Relaxed structures from a DFT study of CoCp(CO)2 adsorbed on bare Mo(110)

They can include metastable forms and reference structures, such as a clean host or a free molecule. Learned potentials proposed many of the starting structures, and made any amorphous part.

A slab (C7CoH5Mo64O2), relaxed in r2SCAN+rVV10 with the first 32 atoms held:
79
Lattice="10.8912 0 0 -3.6304 10.2683 0 0 0 28" pbc="T T F"
Mo 0.908 1.284 5
Mo 3.63 1.284 5
Mo 6.353 1.284 5
Mo 9.076 1.284 5
Mo 0 3.851 5
Mo 2.723 3.851 5
Mo 5.446 3.851 5
Mo 8.168 3.851 5
Mo -0.908 6.418 5
Mo 1.815 6.418 5
Mo 4.538 6.418 5
Mo 7.261 6.418 5
Mo -1.815 8.985 5
Mo 0.908 8.985 5
Mo 3.63 8.985 5
Mo 6.353 8.985 5
Mo 0 0 7.223
Mo 2.723 0 7.223
Mo 5.446 0 7.223
Mo 8.168 0 7.223
Mo -0.908 2.567 7.223
Mo 1.815 2.567 7.223
Mo 4.538 2.567 7.223
Mo 7.261 2.567 7.223
Mo -1.815 5.134 7.223
Mo 0.908 5.134 7.223
Mo 3.63 5.134 7.223
Mo 6.353 5.134 7.223
Mo -2.723 7.701 7.223
Mo 0 7.701 7.223
Mo 2.723 7.701 7.223
Mo 5.446 7.701 7.223
Mo 3.613 1.254 9.434
Mo 6.348 1.268 9.445
Mo 5.418 3.807 9.397
Mo -0.895 6.428 9.445
Mo 7.292 6.458 9.398
Mo -1.793 9.011 9.434
Mo 0.891 1.295 9.463
Mo 9.057 1.295 9.461
Mo 2.722 3.843 9.474
Mo -0.018 3.865 9.462
Mo 8.162 3.855 9.476
Mo 1.836 6.408 9.465
Mo 4.527 6.425 9.462
Mo 0.925 8.972 9.459
Mo 3.646 8.968 9.464
Mo 6.36 8.987 9.474
Mo 6.304 5.168 11.463
Mo -0.007 0.041 11.573
Mo 5.452 0.012 11.577
Mo 8.171 0.011 11.589
Mo 4.552 2.517 11.612
Mo 1.774 2.559 11.573
Mo 9.969 2.577 11.603
Mo 0.897 5.128 11.589
Mo 2.81 7.639 11.612
Mo -2.67 7.705 11.612
Mo -0.01 7.691 11.577
Mo -0.905 10.267 11.561
Mo 7.253 2.55 11.707
Mo -1.802 5.148 11.71
Mo 3.58 5.109 11.725
Mo 5.451 7.757 11.724
C 5.718 3.795 12.93
C 7.397 6.182 12.929
O 4.458 3.78 13.386
O 6.99 7.378 13.382
Co 7.322 4.451 13.735
H 8.58 2.071 14.727
H -0.904 4.38 14.784
C 8.203 3.044 15.006
C 8.945 4.261 15.037
C 6.869 3.339 15.42
H 6.055 2.632 15.46
C 8.062 5.295 15.474
H 8.315 6.341 15.559
C 6.783 4.728 15.721
H 5.897 5.258 16.034

A slab (C7CoH5Mo64O2), relaxed in r2SCAN+rVV10 with the first 32 atoms held:
79
Lattice="10.8912 0 0 -3.6304 10.2683 0 0 0 28" pbc="T T F"
Mo 0.908 1.284 5
Mo 3.63 1.284 5
Mo 6.353 1.284 5
Mo 9.076 1.284 5
Mo 0 3.851 5
Mo 2.723 3.851 5
Mo 5.446 3.851 5
Mo 8.168 3.851 5
Mo -0.908 6.418 5
Mo 1.815 6.418 5
Mo 4.538 6.418 5
Mo 7.261 6.418 5
Mo -1.815 8.985 5
Mo 0.908 8.985 5
Mo 3.63 8.985 5
Mo 6.353 8.985 5
Mo 0 0 7.223
Mo 2.723 0 7.223
Mo 5.446 0 7.223
Mo 8.168 0 7.223
Mo -0.908 2.567 7.223
Mo 1.815 2.567 7.223
Mo 4.538 2.567 7.223
Mo 7.261 2.567 7.223
Mo -1.815 5.134 7.223
Mo 0.908 5.134 7.223
Mo 3.63 5.134 7.223
Mo 6.353 5.134 7.223
Mo -2.723 7.701 7.223
Mo 0 7.701 7.223
Mo 2.723 7.701 7.223
Mo 5.446 7.701 7.223
Mo 6.375 1.31 9.435
Mo -0.006 3.835 9.445
Mo 8.15 3.821 9.435
Mo -0.936 6.374 9.397
Mo 0.939 9.025 9.398
Mo 3.643 8.995 9.445
Mo 0.923 1.267 9.464
Mo 3.637 1.286 9.474
Mo 9.094 1.271 9.459
Mo 2.704 3.862 9.461
Mo 5.429 3.862 9.463
Mo 1.809 6.422 9.476
Mo 4.521 6.432 9.462
Mo 7.261 6.41 9.474
Mo -1.826 8.992 9.462
Mo 6.374 8.975 9.465
Mo -0.049 7.735 11.463
Mo 5.498 0.004 11.612
Mo -0.901 2.579 11.577
Mo 1.818 2.578 11.589
Mo 4.532 2.609 11.573
Mo 7.263 2.566 11.561
Mo 3.616 5.144 11.603
Mo 6.312 5.126 11.573
Mo 9.09 5.084 11.612
Mo 5.436 7.695 11.589
Mo -3.543 10.206 11.612
Mo 4.528 10.258 11.577
Mo 2.728 0.056 11.725
Mo 0.9 5.118 11.707
Mo 2.736 7.715 11.71
Mo 8.119 7.677 11.725
C -0.633 6.362 12.93
C 1.043 8.75 12.928
O -1.894 6.347 13.386
O 0.636 9.945 13.382
Co 0.97 7.018 13.734
H 2.228 4.639 14.727
H 3.637 6.947 14.78
C 1.852 5.612 15.005
C 2.595 6.828 15.034
C 0.519 5.909 15.421
H -0.296 5.202 15.463
C 1.713 7.864 15.472
H 1.968 8.91 15.555
C 0.435 7.298 15.721
H -0.45 7.829 16.036

A slab (C7CoH5Mo64O2), relaxed in r2SCAN+rVV10 with the first 32 atoms held:
79
Lattice="10.8912 0 0 -3.6304 10.2683 0 0 0 28" pbc="T T F"
Mo 0.908 1.284 5
Mo 3.63 1.284 5
Mo 6.353 1.284 5
Mo 9.076 1.284 5
Mo 0 3.851 5
Mo 2.723 3.851 5
Mo 5.446 3.851 5
Mo 8.168 3.851 5
Mo -0.908 6.418 5
Mo 1.815 6.418 5
Mo 4.538 6.418 5
Mo 7.261 6.418 5
Mo -1.815 8.985 5
Mo 0.908 8.985 5
Mo 3.63 8.985 5
Mo 6.353 8.985 5
Mo 0 0 7.223
Mo 2.723 0 7.223
Mo 5.446 0 7.223
Mo 8.168 0 7.223
Mo -0.908 2.567 7.223
Mo 1.815 2.567 7.223
Mo 4.538 2.567 7.223
Mo 7.261 2.567 7.223
Mo -1.815 5.134 7.223
Mo 0.908 5.134 7.223
Mo 3.63 5.134 7.223
Mo 6.353 5.134 7.223
Mo -2.723 7.701 7.223
Mo 0 7.701 7.223
Mo 2.723 7.701 7.223
Mo 5.446 7.701 7.223
Mo 9.041 1.243 9.41
Mo 0.009 3.865 9.434
Mo 5.45 3.852 9.448
Mo -0.892 6.43 9.434
Mo 1.833 6.446 9.435
Mo -1.81 8.987 9.445
Mo 3.624 8.964 9.443
Mo 0.907 1.292 9.47
Mo 3.613 1.301 9.453
Mo 6.347 1.268 9.451
Mo 8.184 3.845 9.476
Mo 2.709 3.859 9.476
Mo 4.555 6.412 9.459
Mo 7.276 6.408 9.457
Mo 0.902 8.999 9.458
Mo 6.345 8.98 9.461
Mo 2.692 0.045 11.596
Mo 5.437 0.023 11.563
Mo 9.944 2.401 11.6
Mo 4.515 2.599 11.59
Mo 7.181 2.647 11.612
Mo 3.687 5.148 11.574
Mo 0.897 5.197 11.623
Mo 6.347 5.165 11.628
Mo -2.687 7.666 11.586
Mo 0.012 7.691 11.578
Mo 2.726 7.697 11.561
Mo 5.471 7.707 11.591
Mo -3.556 10.21 11.584
Mo 1.843 2.592 11.725
Mo -1.786 5.163 11.68
Mo 4.527 10.252 11.679
C -0.346 3.891 12.892
C 8.596 1.649 13.106
O 0.929 3.904 13.345
O 8.316 0.576 13.741
Co 8.852 3.425 13.745
H 6.485 4.903 14.488
H -2.001 6.104 14.732
C 7.395 4.445 14.851
C 8.659 5.083 14.995
H 6.763 2.344 15.278
C 7.532 3.101 15.303
C -1.321 4.129 15.555
H -0.273 4.301 15.744
C 8.873 2.914 15.755
H 9.292 1.991 16.124

A slab (C7CoH5Mo64O2), relaxed in r2SCAN+rVV10 with the first 32 atoms held:
79
Lattice="10.8912 0 0 -3.6304 10.2683 0 0 0 28" pbc="T T F"
Mo 0.908 1.284 5
Mo 3.63 1.284 5
Mo 6.353 1.284 5
Mo 9.076 1.284 5
Mo 0 3.851 5
Mo 2.723 3.851 5
Mo 5.446 3.851 5
Mo 8.168 3.851 5
Mo -0.908 6.418 5
Mo 1.815 6.418 5
Mo 4.538 6.418 5
Mo 7.261 6.418 5
Mo -1.815 8.985 5
Mo 0.908 8.985 5
Mo 3.63 8.985 5
Mo 6.353 8.985 5
Mo 0 0 7.223
Mo 2.723 0 7.223
Mo 5.446 0 7.223
Mo 8.168 0 7.223
Mo -0.908 2.567 7.223
Mo 1.815 2.567 7.223
Mo 4.538 2.567 7.223
Mo 7.261 2.567 7.223
Mo -1.815 5.134 7.223
Mo 0.908 5.134 7.223
Mo 3.63 5.134 7.223
Mo 6.353 5.134 7.223
Mo -2.723 7.701 7.223
Mo 0 7.701 7.223
Mo 2.723 7.701 7.223
Mo 5.446 7.701 7.223
Mo 0.905 1.285 9.439
Mo 6.356 1.296 9.444
Mo -0.027 3.829 9.419
Mo -0.901 6.398 9.44
Mo 1.803 6.408 9.44
Mo 4.548 6.411 9.445
Mo 3.649 9.032 9.413
Mo 6.367 8.987 9.446
Mo 3.639 1.269 9.479
Mo 9.076 1.288 9.456
Mo 2.709 3.863 9.457
Mo 5.427 3.858 9.465
Mo 8.156 3.855 9.46
Mo 7.263 6.412 9.458
Mo -1.799 8.958 9.461
Mo 0.917 8.987 9.502
Mo 2.876 7.732 11.511
Mo 0.018 -0.001 11.588
Mo 8.154 0.011 11.57
Mo 2.614 0.093 11.643
Mo 1.776 2.574 11.559
Mo 4.511 2.604 11.559
Mo 7.252 2.57 11.58
Mo 9.971 2.568 11.569
Mo -1.787 5.148 11.587
Mo 0.851 5.12 11.596
Mo 6.314 5.155 11.591
Mo -2.693 7.694 11.59
Mo 5.482 7.706 11.59
Mo 3.632 5.095 11.718
Mo 1.83 10.247 11.736
Mo 0.019 7.725 11.818
C 1.765 6.655 12.924
C 0.382 9.268 13.126
O 2.121 5.417 13.325
O 3.775 0.25 13.437
Co 1.763 8.258 13.889
H 4.386 9.151 14.625
C 3.433 8.836 15.025
H 5.91 0.474 15.157
H 3.662 6.62 15.159
C 3.057 7.497 15.328
C 2.328 9.676 15.317
C 1.72 7.509 15.823
C 1.269 8.854 15.812
H 1.145 6.643 16.112
H 0.284 9.198 16.086

A slab (C7CoH5Mo64O2), relaxed in rev-vdW-DF2 with the first 32 atoms held:
79
Lattice="10.9054 0 0 -3.6351 10.2817 0 0 0 28.0364" pbc="T T F"
Mo 0.909 1.286 5.007
Mo 3.635 1.286 5.007
Mo 6.361 1.286 5.007
Mo 9.088 1.286 5.007
Mo 0 3.856 5.007
Mo 2.727 3.856 5.007
Mo 5.453 3.856 5.007
Mo 8.179 3.856 5.007
Mo -0.909 6.426 5.007
Mo 1.817 6.426 5.007
Mo 4.544 6.426 5.007
Mo 7.27 6.426 5.007
Mo -1.817 8.997 5.007
Mo 0.909 8.997 5.007
Mo 3.635 8.997 5.007
Mo 6.361 8.997 5.007
Mo 0 0 7.232
Mo 2.727 0 7.232
Mo 5.453 0 7.232
Mo 8.179 0 7.232
Mo -0.909 2.57 7.232
Mo 1.817 2.57 7.232
Mo 4.544 2.57 7.232
Mo 7.27 2.57 7.232
Mo -1.817 5.141 7.232
Mo 0.909 5.141 7.232
Mo 3.635 5.141 7.232
Mo 6.361 5.141 7.232
Mo -2.727 7.711 7.232
Mo 0 7.711 7.232
Mo 2.727 7.711 7.232
Mo 5.453 7.711 7.232
Mo 3.617 1.255 9.443
Mo 5.425 3.812 9.406
Mo 7.302 6.467 9.407
Mo -1.796 9.024 9.443
Mo 0.891 1.297 9.472
Mo 6.357 1.27 9.455
Mo 9.068 1.297 9.473
Mo 2.727 3.85 9.486
Mo -0.018 3.87 9.473
Mo 8.171 3.861 9.492
Mo -0.896 6.435 9.455
Mo 1.839 6.416 9.477
Mo 4.534 6.433 9.476
Mo 0.926 8.984 9.47
Mo 3.651 8.979 9.476
Mo 6.367 8.997 9.486
Mo 6.311 5.175 11.479
Mo -0.003 0.042 11.584
Mo 2.727 -0.001 11.575
Mo 5.458 0.01 11.589
Mo 8.18 0.012 11.608
Mo 4.556 2.518 11.62
Mo 1.777 2.559 11.584
Mo 9.982 2.58 11.619
Mo 0.897 5.135 11.608
Mo -2.673 7.718 11.62
Mo -0.008 7.703 11.589
Mo 2.81 7.651 11.628
Mo 7.269 2.547 11.722
Mo 3.58 5.117 11.74
Mo -1.797 5.151 11.724
Mo 5.455 7.77 11.739
C 5.736 3.788 12.946
C 7.428 6.18 12.944
O 4.463 3.783 13.398
O 7.004 7.383 13.394
Co 7.344 4.445 13.755
H 8.559 2.03 14.771
H -0.877 4.316 14.806
C 8.204 3.021 15.045
C 8.976 4.223 15.064
H 6.037 2.659 15.517
C 6.873 3.352 15.462
C 8.116 5.286 15.497
H 8.397 6.333 15.579
C 6.821 4.749 15.758
H 5.945 5.305 16.079

A slab (C7CoH5Mo64O2), relaxed in vdW-DF2 with the first 32 atoms held:
79
Lattice="11.1831 0 0 -3.7277 10.5435 0 0 0 28.7504" pbc="T T F"
Mo 0.932 1.318 5.134
Mo 3.727 1.318 5.134
Mo 6.523 1.318 5.134
Mo 9.319 1.318 5.134
Mo 0 3.954 5.134
Mo 2.796 3.954 5.134
Mo 5.592 3.954 5.134
Mo 8.387 3.954 5.134
Mo -0.932 6.59 5.134
Mo 1.864 6.59 5.134
Mo 4.66 6.59 5.134
Mo 7.456 6.59 5.134
Mo -1.864 9.226 5.134
Mo 0.932 9.226 5.134
Mo 3.727 9.226 5.134
Mo 6.523 9.226 5.134
Mo 0 0 7.417
Mo 2.796 0 7.417
Mo 5.592 0 7.417
Mo 8.387 0 7.417
Mo -0.932 2.636 7.417
Mo 1.864 2.636 7.417
Mo 4.66 2.636 7.417
Mo 7.456 2.636 7.417
Mo -1.864 5.272 7.417
Mo 0.932 5.272 7.417
Mo 3.727 5.272 7.417
Mo 6.523 5.272 7.417
Mo -2.796 7.907 7.417
Mo 0 7.907 7.417
Mo 2.796 7.907 7.417
Mo 5.592 7.907 7.417
Mo 0.915 1.33 9.717
Mo 3.709 1.287 9.684
Mo 6.519 1.303 9.697
Mo 9.297 1.331 9.716
Mo 2.798 3.946 9.734
Mo 5.562 3.909 9.654
Mo -0.02 3.97 9.715
Mo 8.378 3.96 9.738
Mo -0.919 6.598 9.697
Mo 1.886 6.579 9.719
Mo 4.651 6.596 9.721
Mo 7.488 6.633 9.653
Mo 0.95 9.213 9.713
Mo 3.745 9.208 9.719
Mo 6.532 9.226 9.734
Mo -1.841 9.253 9.684
Mo 6.476 5.306 11.788
Mo 0.004 0.038 11.877
Mo 2.794 0.001 11.871
Mo 5.589 0.018 11.883
Mo 8.386 0.022 11.905
Mo 1.828 2.619 11.876
Mo 4.683 2.563 11.923
Mo 10.234 2.648 11.913
Mo 0.912 5.266 11.905
Mo 2.891 7.84 11.929
Mo -2.72 7.911 11.923
Mo -0.017 7.903 11.882
Mo 7.468 2.605 12.027
Mo -1.832 5.269 12.025
Mo 3.656 5.266 12.03
Mo 5.575 7.975 12.029
C 5.909 3.874 13.283
C 7.653 6.308 13.285
O 4.63 3.875 13.727
O 7.223 7.511 13.731
Co 7.514 4.565 14.15
H -1.016 4.117 15.336
H 8.407 2.064 15.407
C 8.191 3.098 15.625
C 9.121 4.182 15.587
C 6.916 3.628 16.021
C 8.415 5.375 15.954
H 8.834 6.367 15.992
H 6.002 3.063 16.111
C 7.055 5.03 16.235
H 6.272 5.713 16.521
